Relaxed surfaces of Ta3C4Zr2Hg2 (P-3m1)

Miller indices refer to the conventional cell with roughly a = 3.2 Å, c = 17.6 Å. A slab's termination, or an adsorbate's site, needn't be the most stable one. Unless it was free, the lattice is the bulk crystal's, which may come from another functional.

A (0001) slab (4 C, 2 Hg, 3 Ta and 2 Zr atoms), relaxed in r2SCAN:
11
Lattice="3.2291 0 0 -1.6145 2.7965 0 0 0 30.0137" pbc="T T F"
Hg 0 1.864 7.488
Zr 1.615 0.932 9.939
C 0 0 11.197
Ta 0 1.864 12.458
C 1.615 0.932 13.761
Ta 0 0 15.007
C 0 1.864 16.252
Ta 1.615 0.932 17.555
C 0 0 18.817
Zr 0 1.864 20.075
Hg 1.615 0.932 22.525

A (0001) slab with O added as an adsorbate (12 C, 6 Hg, 1 O, 9 Ta and 6 Zr atoms), relaxed in r2SCAN with the first 27 atoms held:
34
Lattice="0 5.593 0 -4.8436 2.7965 0 0 0 30.0137" pbc="T T F"
Hg -3.229 1.864 6.238
Hg 0 1.864 6.238
Hg -1.615 4.661 6.238
Zr -1.615 0.932 8.689
Zr -3.229 3.729 8.689
Zr 0 3.729 8.689
C 0 0 9.947
C -1.615 2.796 9.947
C -3.229 5.593 9.947
Ta -3.229 1.864 11.208
Ta 0 1.864 11.208
Ta -1.615 4.661 11.208
C -1.615 0.932 12.511
C -3.229 3.729 12.511
C 0 3.729 12.511
Ta 0 0 13.757
Ta -1.615 2.796 13.757
Ta -3.229 5.593 13.757
C -3.229 1.864 15.002
C 0 1.864 15.002
C -1.615 4.661 15.002
Ta -1.615 0.932 16.305
Ta -3.229 3.729 16.305
Ta 0 3.729 16.305
C 0 0 17.567
C -1.615 2.796 17.567
C -3.229 5.593 17.567
Zr -3.214 1.856 18.832
Zr 0 1.882 18.832
Zr -1.63 4.652 18.832
Hg -1.616 0.933 21.262
Hg -3.228 3.729 21.262
Hg 0 3.727 21.262
O 0 0 22.481

A (0001) slab with O added as an adsorbate (12 C, 6 Hg, 1 O, 9 Ta and 6 Zr atoms), relaxed in r2SCAN with the first 27 atoms held:
34
Lattice="0 5.593 0 -4.8436 2.7965 0 0 0 30.0137" pbc="T T F"
Hg -3.229 1.864 6.238
Hg 0 1.864 6.238
Hg -1.615 4.661 6.238
Zr -1.615 0.932 8.689
Zr -3.229 3.729 8.689
Zr 0 3.729 8.689
C 0 0 9.947
C -1.615 2.796 9.947
C -3.229 5.593 9.947
Ta -3.229 1.864 11.208
Ta 0 1.864 11.208
Ta -1.615 4.661 11.208
C -1.615 0.932 12.511
C -3.229 3.729 12.511
C 0 3.729 12.511
Ta 0 0 13.757
Ta -1.615 2.796 13.757
Ta -3.229 5.593 13.757
C -3.229 1.864 15.002
C 0 1.864 15.002
C -1.615 4.661 15.002
Ta -1.615 0.932 16.305
Ta -3.229 3.729 16.305
Ta 0 3.729 16.305
C 0 0 17.567
C -1.615 2.796 17.567
C -3.229 5.593 17.567
Zr -3.229 1.864 18.783
Zr 0 1.864 18.851
Zr -1.615 4.661 18.851
Hg -1.584 0.915 21.259
Hg -0.032 3.711 21.259
Hg -3.23 3.766 21.259
O -3.231 1.865 22.42
